Relaxed point defects in La2Si2O7 (P-1)

Each is one defect in a periodic cell, named by the atoms that it adds and removes. Nearby atoms may have rearranged, and its site needn't be the most stable one. Unless it was free, the lattice is the bulk crystal's, which may come from another functional.

One O vacancy (La16O55Si16, charge +1, atomic moments summing to 0.5 μB), relaxed in r2SCAN:
87
Lattice="6.691 -6.8692 0.002 6.9499 6.8785 -0.0353 0.4012 1.5871 12.4097" pbc="T T T"
O 11.599 0.711 0.189
O 4.876 0.679 0.268
O 9.45 2.261 0.543
O 6.716 -2.068 0.622
O 2.672 2.227 0.556
O 6.879 4.755 0.563
Si 8.045 5.798 1.048
Si 7.97 -1.145 1.059
Si 3.976 1.644 1.294
Si 10.748 1.647 1.266
La 4.524 -1.656 1.713
La 11.435 -1.562 1.69
O 0.457 0.17 1.836
La 7.339 -4.324 1.941
La 7.503 2.743 1.898
O 4.776 -4.146 2.032
O 4.939 2.755 2.004
O 9.004 4.88 2.024
O 8.928 -1.985 2.067
O 3.58 0.559 2.437
O 10.336 0.563 2.401
O 6.377 -2.343 3.582
O 6.514 4.495 3.577
O 6.908 1.414 4.116
O 9.038 2.961 4.105
O 8.913 -3.934 4.164
O 6.729 -5.408 4.287
O 4.169 -1.18 4.302
O 11.013 -1.176 4.272
La 11.287 1.48 4.442
La 8.682 5.485 4.383
La 8.591 -1.476 4.452
La 4.478 1.47 4.467
Si 5.523 4.772 4.846
Si 5.39 -2.088 4.858
Si 8.134 1.964 5.022
Si 8.001 -4.891 5.116
O 9.098 0.73 5.499
O 2.284 0.743 5.56
O 4.999 3.481 5.64
O 4.881 -3.385 5.655
O 6.35 -1.185 5.888
O 6.474 5.675 5.877
O 7.691 2.762 6.416
O 7.579 -4.077 6.498
O 9.181 4.958 6.692
O 9.079 -1.912 6.759
O 4.952 0.846 6.844
O 11.767 0.842 6.829
Si 5.921 -0.397 7.285
Si 6.048 6.471 7.272
Si 8.645 3.657 7.466
Si 8.531 -3.198 7.551
La 2.763 0.093 7.943
La 9.579 0.131 7.918
La 5.358 -3.881 8.035
O 9.85 2.741 8.046
La 5.482 2.986 8.042
O 7.194 0.123 8.111
O 3.036 2.743 8.118
O 7.324 6.998 8.092
O 5.015 -1.366 8.226
O 5.148 5.507 8.224
O 7.667 3.954 8.738
O 7.538 -2.895 8.803
O 10.482 1.028 9.946
O 3.67 1.009 9.971
O 4.956 -3.283 10.347
O 9.101 -1.143 10.403
La 6.547 -0.94 10.443
O 5.092 3.576 10.373
O 9.221 5.732 10.372
La 6.686 5.936 10.431
O 6.786 1.483 10.553
O 13.592 1.493 10.554
La 9.4 3.196 10.644
La 2.571 3.18 10.69
Si 3.263 -0.063 11.112
Si 10.1 -0.056 11.085
Si 5.97 -4.13 11.322
Si 6.125 2.725 11.318
O 7.123 -3.076 11.825
O 4.552 -0.679 11.847
O 11.392 -0.647 11.831
O 7.289 3.769 11.814
O 2.449 0.906 12.204
O 9.273 0.913 12.176

F in place of one O atom (FLa16O55Si16, charge +1), loosely relaxed in r2SCAN:
88
Lattice="6.691 -6.8692 0.002 6.9499 6.8785 -0.0353 0.4012 1.5871 12.4097" pbc="T T T"
O 4.847 0.686 0.246
O 11.595 0.713 0.183
O 9.445 2.26 0.543
O 6.735 -2.13 0.611
O 2.657 2.239 0.561
O 6.887 4.747 0.561
Si 7.994 -1.237 1.019
Si 8.051 5.789 1.049
Si 3.97 1.655 1.286
Si 10.748 1.654 1.262
La 4.528 -1.644 1.704
La 11.454 -1.553 1.695
F 7.383 0.105 1.735
O 0.436 0.15 1.834
La 7.495 2.74 1.906
La 7.324 -4.357 1.951
O 4.775 -4.136 2.024
O 4.938 2.763 1.992
O 9.017 4.885 2.029
O 8.938 -1.992 2.067
O 3.579 0.57 2.431
O 10.353 0.566 2.398
O 6.381 -2.333 3.573
O 6.51 4.505 3.576
O 9.033 2.962 4.122
O 8.909 -3.933 4.17
O 6.873 1.455 4.157
O 6.722 -5.404 4.287
O 4.173 -1.173 4.293
O 11.012 -1.167 4.273
La 8.593 -1.476 4.448
La 11.275 1.484 4.44
La 8.685 5.48 4.386
La 4.468 1.482 4.462
Si 5.393 -2.082 4.849
Si 5.522 4.779 4.847
Si 8.12 1.973 5.04
Si 7.995 -4.893 5.117
O 9.082 0.731 5.503
O 4.881 -3.377 5.647
O 2.274 0.738 5.563
O 4.991 3.491 5.641
O 6.351 -1.181 5.883
O 6.475 5.681 5.877
O 7.69 2.771 6.436
O 7.573 -4.075 6.498
O 9.185 4.961 6.697
O 9.076 -1.911 6.759
O 4.95 0.849 6.842
O 11.767 0.849 6.825
Si 5.921 -0.393 7.281
Si 6.046 6.477 7.271
Si 8.647 3.665 7.479
Si 8.53 -3.199 7.551
La 9.582 0.134 7.919
La 5.349 -3.876 8.031
La 2.756 0.097 7.951
La 5.478 2.997 8.031
O 7.195 0.121 8.109
O 3.033 2.74 8.114
O 9.85 2.744 8.053
O 7.323 7 8.09
O 5.013 -1.363 8.22
O 5.143 5.512 8.219
O 7.538 -2.899 8.804
O 7.67 3.958 8.751
O 10.485 1.034 9.947
O 3.669 1.011 9.974
O 4.963 -3.28 10.342
O 9.113 -1.145 10.395
La 6.544 -0.955 10.433
O 5.097 3.576 10.356
O 9.23 5.731 10.375
La 6.698 5.92 10.427
O 6.782 1.469 10.569
O 13.58 1.479 10.551
La 9.404 3.212 10.648
La 2.58 3.174 10.692
Si 3.268 -0.062 11.117
Si 10.111 -0.058 11.077
Si 5.968 -4.137 11.315
Si 6.12 2.724 11.312
O 7.131 -3.096 11.817
O 4.56 -0.675 11.849
O 11.398 -0.645 11.833
O 7.286 3.766 11.805
O 2.449 0.908 12.205
O 9.265 0.894 12.173

F in place of one O atom (FLa16O55Si16, charge -1), relaxed in r2SCAN:
88
Lattice="6.691 -6.8692 0.002 6.9499 6.8785 -0.0353 0.4012 1.5871 12.4097" pbc="T T T"
O 4.661 0.707 0.185
O 11.547 0.721 0.153
O 2.611 2.339 0.434
O 6.784 -2.044 0.646
O 9.441 2.266 0.578
O 6.909 4.615 0.558
Si 7.987 -0.944 1.141
Si 8.013 5.721 1.056
Si 3.83 1.688 1.266
Si 10.765 1.672 1.276
La 4.6 -1.577 1.724
La 11.471 -1.579 1.67
O 0.298 0.086 1.75
La 7.39 -4.283 1.909
La 7.369 2.415 1.893
O 4.819 -4.121 1.991
O 9.013 -2 2.007
O 4.846 2.77 1.955
O 9.042 4.92 2.046
O 10.425 0.593 2.437
O 3.196 0.741 2.416
F 5.737 0.305 2.587
O 6.388 -2.423 3.62
O 6.521 4.458 3.57
O 8.932 -3.85 4.189
O 9.184 3.019 4.223
O 6.8 -5.423 4.264
La 8.592 -1.386 4.308
O 4.168 -1.206 4.315
O 11.043 -1.17 4.282
O 6.994 1.549 4.259
La 8.693 5.495 4.329
La 4.545 1.418 4.356
La 11.365 1.498 4.444
Si 5.541 4.751 4.835
Si 5.408 -2.095 4.872
Si 8.06 -4.869 5.093
Si 8.249 2.037 5.11
O 2.345 0.76 5.527
O 9.187 0.765 5.536
O 5.023 3.461 5.632
O 4.914 -3.374 5.709
O 6.369 -1.159 5.869
O 6.505 5.659 5.866
O 7.601 -4.121 6.505
O 7.76 2.784 6.51
O 9.069 -1.908 6.708
O 9.205 4.983 6.736
O 4.998 0.858 6.844
O 11.832 0.851 6.828
Si 5.964 -0.388 7.284
Si 6.095 6.466 7.26
Si 8.553 -3.195 7.511
Si 8.694 3.696 7.544
La 2.812 0.115 7.896
La 9.622 0.095 7.893
La 5.518 2.997 7.99
La 5.384 -3.877 8.053
O 7.244 0.119 8.107
O 3.072 2.762 8.083
O 9.897 2.778 8.115
O 7.37 6.966 8.094
O 5.05 -1.355 8.218
O 5.173 5.5 8.187
O 7.57 -2.912 8.781
O 7.692 3.96 8.802
O 10.517 0.987 9.911
O 3.599 0.993 9.965
O 4.956 -3.277 10.342
O 9.151 -1.181 10.341
O 5.076 3.589 10.305
O 9.243 5.665 10.402
La 6.724 5.894 10.447
La 6.605 -0.927 10.519
O 6.661 1.446 10.539
O 13.572 1.487 10.54
La 9.422 3.126 10.708
La 2.556 3.151 10.66
Si 3.248 -0.088 11.123
Si 10.128 -0.094 11.066
Si 5.956 -4.137 11.318
Si 6.026 2.703 11.301
O 7.112 -3.091 11.814
O 4.572 -0.651 11.834
O 11.445 -0.667 11.788
O 7.229 3.683 11.82
O 9.3 0.871 12.113
O 2.39 0.863 12.188

F in place of one O atom (FLa16O55Si16, charge -3), loosely relaxed in r2SCAN:
88
Lattice="6.691 -6.8692 0.002 6.9499 6.8785 -0.0353 0.4012 1.5871 12.4097" pbc="T T T"
O 5.156 0.631 0.237
O 11.408 0.708 0.157
O 8.222 0.196 0.323
O 6.929 -2.221 0.442
Si 8.348 -1.399 0.536
O 2.756 1.854 0.461
O 9.484 2.503 0.552
O 7.031 4.389 0.652
Si 8.086 5.585 1.019
Si 10.667 1.71 1.294
Si 3.859 1.298 1.593
La 7.263 1.989 1.62
O 7.172 6.789 1.599
La 11.609 -1.709 1.668
La 4.89 -1.538 1.677
La 7.468 -4.521 1.912
O 9.106 -1.952 1.897
O 4.852 -4.243 2.042
O 2.322 -1.747 2.057
O 4.789 2.689 2.064
F 6.897 -0.268 2.525
O 10.152 0.702 2.459
O 2.596 1.209 2.883
O 6.348 -2.536 3.639
O 6.546 4.602 3.588
La 8.552 -1.294 4.187
O 6.941 1.663 4.169
La 8.736 5.657 4.225
O 6.791 -5.387 4.303
O 4.243 -1.082 4.271
O 11.051 -1.07 4.257
O 9.202 3.129 4.264
O 8.891 -3.614 4.428
La 4.468 1.537 4.382
La 11.298 1.589 4.383
Si 5.556 4.872 4.838
Si 5.399 -2.065 4.852
Si 8.207 2.117 5.035
Si 8.029 -4.775 5.14
O 9.122 0.817 5.476
O 2.321 0.869 5.619
O 5.024 3.581 5.631
O 4.832 -3.293 5.719
O 6.388 -1.14 5.832
O 6.508 5.756 5.886
O 7.714 2.805 6.471
O 7.5 -4.08 6.567
O 9.213 4.994 6.702
O 9.035 -1.868 6.782
O 5.035 0.896 6.834
O 11.807 0.912 6.839
Si 5.987 -0.366 7.24
Si 6.098 6.548 7.272
Si 8.502 -3.17 7.547
Si 8.664 3.712 7.496
La 2.828 0.108 7.868
La 9.62 0.114 7.9
La 5.345 -3.818 8.001
La 5.48 3.054 7.958
O 7.276 0.073 8.072
O 3.017 2.752 8.079
O 9.842 2.771 8.109
O 7.379 7.044 8.096
O 5.065 -1.335 8.17
O 5.185 5.586 8.217
O 7.626 4.02 8.705
O 7.494 -2.931 8.814
O 3.654 0.939 9.928
O 10.27 0.918 10.103
O 9.28 -1.436 10.184
O 9.359 5.586 10.247
O 4.972 -3.314 10.327
O 5.035 3.429 10.268
La 6.642 -1.014 10.427
O 6.792 1.412 10.365
La 6.794 5.863 10.394
O 13.463 1.387 10.605
La 2.587 3.027 10.69
La 9.428 3.082 10.752
Si 10.084 -0.354 11.14
Si 3.315 -0.184 11.052
Si 6.133 2.631 11.187
Si 5.901 -4.198 11.353
O 7.27 3.78 11.524
O 11.543 -0.772 11.731
O 7.101 -3.205 11.835
O 4.659 -0.668 11.778
O 2.322 0.689 12.054

F in place of one O atom (FLa16O55Si16, charge -2, atomic moments summing to 0.5 μB), loosely relaxed in r2SCAN:
88
Lattice="6.691 -6.8692 0.002 6.9499 6.8785 -0.0353 0.4012 1.5871 12.4097" pbc="T T T"
O 11.601 0.703 0.117
O 4.702 0.72 0.195
O 2.619 2.32 0.42
O 6.929 4.639 0.537
O 6.79 -2.04 0.639
O 9.484 2.22 0.57
Si 7.989 -0.904 1.118
Si 8.039 5.718 1.052
Si 10.828 1.651 1.246
Si 3.833 1.681 1.265
La 4.606 -1.577 1.727
La 11.516 -1.625 1.682
O 0.349 0.096 1.755
La 7.403 -4.253 1.908
La 7.369 2.125 1.892
O 4.849 -4.109 1.95
O 9.008 -1.995 1.98
O 4.831 2.753 1.98
O 9.096 4.951 2.037
O 10.563 0.555 2.404
O 3.216 0.717 2.405
F 5.757 0.284 2.638
O 6.351 -2.425 3.619
O 6.484 4.498 3.595
O 8.903 -3.874 4.161
O 9.142 3.014 4.247
O 6.754 -5.417 4.273
La 8.562 -1.346 4.277
O 4.145 -1.201 4.331
O 11.014 -1.134 4.335
La 8.664 5.475 4.3
La 4.501 1.446 4.367
La 11.319 1.492 4.444
O 6.89 1.578 4.384
Si 5.385 -2.094 4.88
Si 5.513 4.78 4.864
Si 8.026 -4.87 5.085
Si 8.203 2.044 5.143
O 2.307 0.757 5.526
O 9.156 0.786 5.577
O 4.888 -3.374 5.714
O 4.987 3.49 5.658
O 6.349 -1.168 5.882
O 6.503 5.667 5.889
O 7.584 -4.106 6.496
O 7.74 2.801 6.549
O 9.066 -1.899 6.723
O 9.203 4.985 6.744
O 11.821 0.857 6.838
O 4.98 0.86 6.851
Si 5.948 -0.386 7.287
Si 6.088 6.475 7.274
Si 8.541 -3.189 7.506
Si 8.686 3.71 7.566
La 2.805 0.118 7.889
La 9.615 0.082 7.893
La 5.504 3.003 7.989
La 5.375 -3.87 8.054
O 7.228 0.12 8.111
O 3.051 2.753 8.074
O 9.884 2.787 8.14
O 7.365 6.982 8.098
O 5.034 -1.352 8.221
O 5.172 5.505 8.199
O 7.557 -2.906 8.776
O 7.68 3.984 8.816
O 10.564 0.969 9.899
O 3.618 0.988 9.952
O 4.97 -3.267 10.332
O 9.174 -1.186 10.316
O 5.038 3.561 10.292
O 9.27 5.661 10.39
La 6.624 -0.917 10.523
O 6.676 1.463 10.521
O 13.635 1.526 10.502
La 6.758 5.909 10.469
La 2.55 3.139 10.64
La 9.41 3.099 10.731
Si 3.267 -0.09 11.113
Si 10.165 -0.114 11.051
Si 5.988 -4.122 11.291
Si 6.031 2.717 11.283
O 7.213 3.745 11.742
O 7.129 -3.065 11.799
O 11.47 -0.701 11.78
O 4.593 -0.646 11.826
O 9.338 0.844 12.092
O 2.412 0.866 12.172

F in place of one O atom (FLa16O55Si16, atomic moments summing to 0.5 μB), relaxed in r2SCAN:
88
Lattice="6.691 -6.8692 0.002 6.9499 6.8785 -0.0353 0.4012 1.5871 12.4097" pbc="T T T"
O 4.771 0.716 0.246
O 11.568 0.714 0.17
O 2.627 2.311 0.496
O 6.876 4.718 0.539
O 6.753 -2.114 0.616
O 9.442 2.263 0.559
Si 8.029 -1.243 0.999
Si 8.017 5.78 1.045
Si 3.88 1.675 1.29
Si 10.752 1.661 1.272
La 11.466 -1.557 1.69
F 7.528 0.15 1.677
La 4.544 -1.554 1.754
O 0.337 0.135 1.783
La 7.459 2.716 1.927
La 7.332 -4.357 1.963
O 4.795 -4.153 2.036
O 4.863 2.765 2.011
O 8.972 4.896 2.043
O 8.966 -1.991 2.059
O 3.299 0.642 2.401
O 10.363 0.564 2.405
O 6.387 -2.42 3.626
O 6.501 4.503 3.564
O 8.888 -3.897 4.161
O 6.964 1.512 4.167
O 9.114 3.003 4.164
O 6.761 -5.451 4.297
O 4.139 -1.236 4.32
O 11.01 -1.174 4.28
La 8.572 -1.457 4.425
La 4.551 1.371 4.375
La 11.313 1.485 4.439
La 8.675 5.516 4.373
Si 5.514 4.756 4.841
Si 5.387 -2.112 4.872
Si 8.029 -4.888 5.113
Si 8.192 2.013 5.064
O 9.13 0.75 5.519
O 2.306 0.746 5.561
O 5.006 3.457 5.623
O 4.89 -3.395 5.7
O 6.339 -1.17 5.88
O 6.471 5.658 5.878
O 7.583 -4.09 6.502
O 7.723 2.779 6.464
O 9.065 -1.905 6.745
O 9.186 4.979 6.72
O 11.778 0.842 6.825
O 4.965 0.852 6.863
Si 5.927 -0.394 7.292
Si 6.054 6.468 7.266
Si 8.53 -3.194 7.54
Si 8.662 3.684 7.508
La 2.778 0.116 7.92
La 9.584 0.128 7.907
La 5.363 -3.897 8.047
La 5.478 3.005 7.987
O 7.206 0.115 8.117
O 3.041 2.758 8.111
O 9.863 2.764 8.086
O 7.329 6.988 8.089
O 5.024 -1.367 8.232
O 5.144 5.509 8.214
O 7.539 -2.904 8.798
O 7.672 3.963 8.774
O 10.513 1.026 9.926
O 3.633 1.011 9.973
O 4.95 -3.276 10.347
O 5.09 3.566 10.334
O 9.133 -1.15 10.355
O 9.229 5.714 10.392
La 6.703 5.908 10.432
La 6.543 -0.953 10.46
O 13.571 1.487 10.541
O 6.754 1.452 10.607
La 2.568 3.176 10.681
La 9.403 3.197 10.673
Si 10.138 -0.077 11.047
Si 3.261 -0.064 11.125
Si 5.957 -4.136 11.318
Si 6.084 2.72 11.325
O 7.116 -3.091 11.812
O 4.568 -0.655 11.838
O 11.419 -0.658 11.811
O 7.262 3.75 11.814
O 9.295 0.869 12.14
O 2.422 0.901 12.203

Cl in place of one O atom (ClLa16O55Si16, charge +1), loosely relaxed in r2SCAN:
88
Lattice="6.691 -6.8692 0.002 6.9499 6.8785 -0.0353 0.4012 1.5871 12.4097" pbc="T T T"
O 4.82 0.689 0.203
O 11.588 0.706 0.17
O 6.766 -2.274 0.545
O 2.658 2.23 0.546
O 6.901 4.794 0.527
O 9.444 2.264 0.552
Si 8.038 -1.423 0.971
Si 8.066 5.83 1.022
Si 10.743 1.637 1.259
Si 3.976 1.656 1.268
La 4.548 -1.664 1.707
La 11.448 -1.551 1.668
O 0.437 0.161 1.835
La 7.515 2.89 1.913
La 7.332 -4.39 1.958
O 4.766 -4.159 2.033
O 8.993 -2.141 2.031
O 4.946 2.772 1.963
O 9.032 4.931 2.009
Cl 7.126 0.077 2.097
O 10.351 0.541 2.388
O 3.588 0.572 2.417
O 6.387 -2.457 3.615
O 6.504 4.559 3.563
O 9.035 3.003 4.138
O 8.9 -3.966 4.176
O 6.717 -5.454 4.314
O 4.19 -1.205 4.263
O 11.001 -1.148 4.276
O 6.796 1.631 4.25
La 11.256 1.489 4.443
La 8.694 5.51 4.401
La 8.611 -1.531 4.455
La 4.454 1.488 4.462
Si 5.516 4.801 4.843
Si 5.391 -2.119 4.86
Si 7.982 -4.91 5.135
Si 8.11 2.031 5.068
O 9.042 0.747 5.477
O 2.279 0.737 5.581
O 4.97 3.517 5.633
O 4.858 -3.388 5.685
O 6.348 -1.183 5.866
O 6.477 5.682 5.878
O 7.571 -4.071 6.503
O 7.709 2.808 6.48
O 9.199 4.988 6.708
O 9.07 -1.904 6.762
O 11.744 0.842 6.815
O 4.945 0.851 6.835
Si 5.917 -0.394 7.265
Si 6.041 6.485 7.264
Si 8.667 3.702 7.508
Si 8.529 -3.194 7.554
La 2.767 0.114 7.948
La 9.564 0.154 7.903
La 5.356 -3.9 8.045
La 5.493 3.007 8.011
O 7.189 0.129 8.093
O 3.041 2.75 8.107
O 9.863 2.773 8.079
O 7.32 7.023 8.068
O 5.026 -1.368 8.216
O 5.146 5.519 8.217
O 7.54 -2.895 8.808
O 7.687 3.998 8.776
O 10.48 1.048 9.938
O 3.701 1.023 9.964
O 4.963 -3.264 10.348
O 5.128 3.575 10.325
O 9.125 -1.144 10.359
La 6.549 -0.977 10.413
O 9.244 5.751 10.369
La 6.696 5.915 10.4
O 13.536 1.462 10.506
O 6.822 1.463 10.581
La 2.61 3.195 10.688
La 9.4 3.211 10.66
Si 10.128 -0.067 11.047
Si 3.286 -0.043 11.106
Si 5.965 -4.152 11.3
Si 6.137 2.723 11.3
O 7.15 -3.143 11.795
O 11.411 -0.659 11.801
O 7.286 3.778 11.81
O 4.565 -0.665 11.851
O 9.283 0.848 12.186
O 2.459 0.94 12.179

Cl in place of one O atom (ClLa16O55Si16, charge -1), relaxed in r2SCAN:
88
Lattice="6.691 -6.8692 0.002 6.9499 6.8785 -0.0353 0.4012 1.5871 12.4097" pbc="T T T"
O 11.511 0.714 0.142
O 4.788 0.664 0.175
O 8.244 0.301 0.437
O 6.8 -2.135 0.517
O 2.656 2.24 0.472
O 6.922 4.668 0.547
Si 8.236 -1.31 0.587
O 9.602 2.554 0.566
Si 8.046 5.748 1.039
Si 3.935 1.63 1.239
Si 10.783 1.715 1.26
La 4.539 -1.702 1.622
La 11.488 -1.551 1.653
O 0.365 0.152 1.679
La 7.508 2.547 1.773
La 7.378 -4.319 1.903
O 8.999 -1.905 1.947
O 4.92 2.728 1.947
O 4.906 -4.152 1.991
O 9.009 4.92 2.071
O 3.474 0.573 2.38
O 10.369 0.668 2.418
Cl 6.543 -0.048 2.669
O 6.508 4.595 3.52
O 6.448 -2.676 3.722
O 8.971 -3.976 4.072
O 4.213 -1.3 4.239
O 6.813 -5.545 4.272
La 8.602 -1.501 4.331
O 11.02 -1.13 4.252
O 6.911 1.943 4.26
O 9.264 3.041 4.285
La 4.588 1.433 4.362
La 11.337 1.487 4.443
La 8.726 5.461 4.376
Si 5.528 4.793 4.802
Si 5.421 -2.182 4.868
Si 8.078 -4.929 5.044
Si 8.235 2.093 5.112
O 2.388 0.729 5.516
O 9.061 0.727 5.465
O 4.967 3.509 5.585
O 4.877 -3.402 5.761
O 6.361 -1.184 5.837
O 6.485 5.648 5.879
O 7.636 -4.099 6.408
O 7.778 2.776 6.556
O 9.092 -1.906 6.728
O 11.769 0.834 6.821
O 5.026 0.859 6.816
O 9.225 4.958 6.777
Si 5.967 -0.405 7.25
Si 6.081 6.485 7.25
Si 8.553 -3.216 7.482
Si 8.703 3.678 7.596
La 2.815 0.106 7.886
La 5.373 -3.89 8.033
La 9.605 0.097 7.959
La 5.508 3.032 7.953
O 7.362 7.039 8.035
O 7.248 0.065 8.09
O 3.059 2.726 8.054
O 5.05 -1.355 8.198
O 9.887 2.736 8.172
O 5.189 5.54 8.229
O 7.531 -2.973 8.728
O 7.665 3.975 8.811
O 3.62 0.973 9.934
O 9.222 -1.397 10.191
O 10.195 0.95 10.154
O 4.95 -3.315 10.317
O 5.041 3.498 10.264
La 6.605 -0.985 10.421
O 9.233 5.672 10.361
La 6.7 5.887 10.413
O 6.769 1.456 10.513
O 13.555 1.453 10.548
La 2.552 3.083 10.632
La 9.356 3.097 10.8
Si 3.273 -0.123 11.074
Si 9.981 -0.316 11.192
Si 5.941 -4.159 11.305
Si 6.075 2.698 11.252
O 4.625 -0.677 11.736
O 7.16 3.829 11.736
O 7.108 -3.121 11.784
O 11.446 -0.714 11.785
O 2.486 0.819 12.202

Cl in place of one O atom (ClLa16O55Si16, atomic moments summing to 0.5 μB), loosely relaxed in r2SCAN:
88
Lattice="6.691 -6.8692 0.002 6.9499 6.8785 -0.0353 0.4012 1.5871 12.4097" pbc="T T T"
O 4.807 0.68 0.192
O 11.602 0.731 0.175
O 6.905 4.762 0.528
O 6.71 -2.28 0.56
O 2.652 2.19 0.554
O 9.477 2.322 0.571
Si 8.18 -1.61 0.737
Si 8.061 5.807 1.027
Si 3.977 1.637 1.273
Si 10.757 1.655 1.269
La 4.597 -1.653 1.701
La 11.449 -1.557 1.656
O 0.416 0.145 1.819
La 7.513 2.827 1.912
La 7.339 -4.395 1.958
O 4.794 -4.156 2.046
O 9.022 -2.129 2.034
Cl 7.135 0.011 2.048
O 4.945 2.756 1.963
O 9.032 4.926 2.017
O 3.593 0.558 2.427
O 10.377 0.557 2.399
O 6.396 -2.502 3.643
O 6.513 4.535 3.564
O 9.05 2.995 4.146
O 8.913 -3.974 4.165
O 6.734 -5.475 4.308
O 4.199 -1.227 4.266
O 11.012 -1.161 4.273
O 6.811 1.616 4.272
La 8.592 -1.498 4.387
La 11.272 1.477 4.446
La 8.706 5.489 4.383
La 4.477 1.472 4.453
Si 5.523 4.786 4.839
Si 5.395 -2.141 4.871
Si 8 -4.921 5.121
Si 8.129 2.019 5.077
O 9.065 0.74 5.476
O 2.295 0.723 5.57
O 4.986 3.504 5.638
O 4.856 -3.404 5.704
O 6.342 -1.195 5.872
O 6.488 5.674 5.869
O 7.578 -4.097 6.493
O 7.726 2.797 6.487
O 9.057 -1.908 6.729
O 9.199 4.984 6.713
O 4.939 0.839 6.834
O 11.753 0.824 6.819
Si 5.912 -0.405 7.266
Si 6.049 6.466 7.259
Si 8.532 -3.196 7.529
Si 8.68 3.694 7.517
La 9.57 0.125 7.94
La 2.762 0.113 7.952
La 5.509 2.979 8.019
La 5.368 -3.925 8.051
O 7.18 0.13 8.087
O 3.05 2.757 8.089
O 9.882 2.772 8.081
O 7.321 7.013 8.065
O 5.02 -1.373 8.221
O 5.164 5.488 8.206
O 7.532 -2.917 8.781
O 7.689 3.98 8.776
O 3.68 1.045 9.962
O 10.427 1.026 9.96
O 9.132 -1.143 10.21
O 4.978 -3.259 10.345
O 5.132 3.588 10.328
La 6.545 -0.986 10.41
O 9.233 5.77 10.352
La 6.668 5.904 10.416
O 6.769 1.45 10.547
O 13.514 1.453 10.496
La 2.627 3.229 10.679
La 9.423 3.195 10.679
Si 10.024 -0.074 11.124
Si 3.271 -0.031 11.101
Si 5.972 -4.154 11.298
Si 6.132 2.714 11.298
O 7.169 -3.152 11.774
O 4.557 -0.654 11.831
O 11.403 -0.618 11.795
O 7.285 3.76 11.806
O 2.441 0.936 12.179
O 9.291 1.133 12.181

Sn in place of one La atom (La15O56Si16Sn, charge +1), loosely relaxed in r2SCAN:
88
Lattice="6.691 -6.8692 0.002 6.9499 6.8785 -0.0353 0.4012 1.5871 12.4097" pbc="T T T"
O 11.648 0.749 0.166
O 4.727 0.772 0.2
O 2.627 2.359 0.548
O 6.914 4.713 0.532
O 9.488 2.241 0.551
O 6.838 -2.206 0.761
Si 8.068 5.753 1.036
Si 7.926 -1.074 1.235
Si 3.915 1.739 1.287
Si 10.835 1.718 1.255
La 4.641 -1.468 1.636
La 11.488 -1.52 1.648
O 7.129 0.219 1.703
O 0.419 0.114 1.802
La 7.317 -4.376 1.875
La 7.441 2.567 1.86
O 4.834 -4.017 1.979
O 4.901 2.823 1.987
O 9.086 4.903 2.008
O 8.947 -1.747 2.365
O 10.573 0.618 2.415
O 3.5 0.656 2.425
O 6.513 4.552 3.568
O 6.854 -2.247 3.927
O 6.769 1.552 4.148
O 6.75 -5.289 4.195
O 4.392 -1.22 4.154
O 9.098 2.792 4.155
O 9.029 -3.851 4.313
O 10.872 -1.366 4.276
La 8.757 5.374 4.319
Sn 8.822 -1.722 4.438
La 4.493 1.435 4.471
La 11.292 1.492 4.452
Si 5.515 4.734 4.838
Si 5.571 -2.039 4.929
Si 8.114 1.774 4.969
Si 8.011 -4.89 5.096
O 8.932 0.347 5.199
O 2.246 0.68 5.465
O 4.947 -3.366 5.6
O 5.097 3.439 5.674
O 6.384 5.757 5.818
O 6.283 -1.147 6.091
O 7.565 -4.191 6.527
O 8.99 -1.957 6.51
O 7.856 2.479 6.463
O 9.152 4.871 6.64
O 11.665 0.864 6.836
O 4.849 0.858 6.916
Si 5.949 6.476 7.25
Si 5.826 -0.354 7.422
Si 8.672 3.562 7.446
Si 8.503 -3.19 7.463
La 2.673 0.075 7.921
La 9.49 0.118 7.94
La 5.348 -3.828 8.012
La 5.478 2.955 8.028
O 9.902 2.725 8.086
O 3.034 2.838 8.086
O 7.244 6.954 8.068
O 7.114 0.185 8.224
O 5.029 5.502 8.17
O 4.918 -1.313 8.368
O 7.539 -2.781 8.7
O 7.663 3.896 8.682
O 3.602 1.045 9.92
O 10.351 1.027 9.993
O 4.964 -3.286 10.325
O 5.119 3.58 10.315
O 9.22 5.74 10.344
O 9.093 -1.158 10.415
La 6.672 5.92 10.429
La 6.564 -0.953 10.498
O 13.573 1.48 10.479
O 6.777 1.443 10.677
La 2.606 3.211 10.662
La 9.414 3.197 10.681
Si 3.249 -0.034 11.078
Si 10.063 -0.074 11.152
Si 5.985 -4.145 11.274
Si 6.106 2.74 11.323
O 7.156 -3.106 11.763
O 11.417 -0.654 11.798
O 4.559 -0.615 11.813
O 7.271 3.797 11.77
O 2.437 0.921 12.179
O 9.326 0.803 12.352
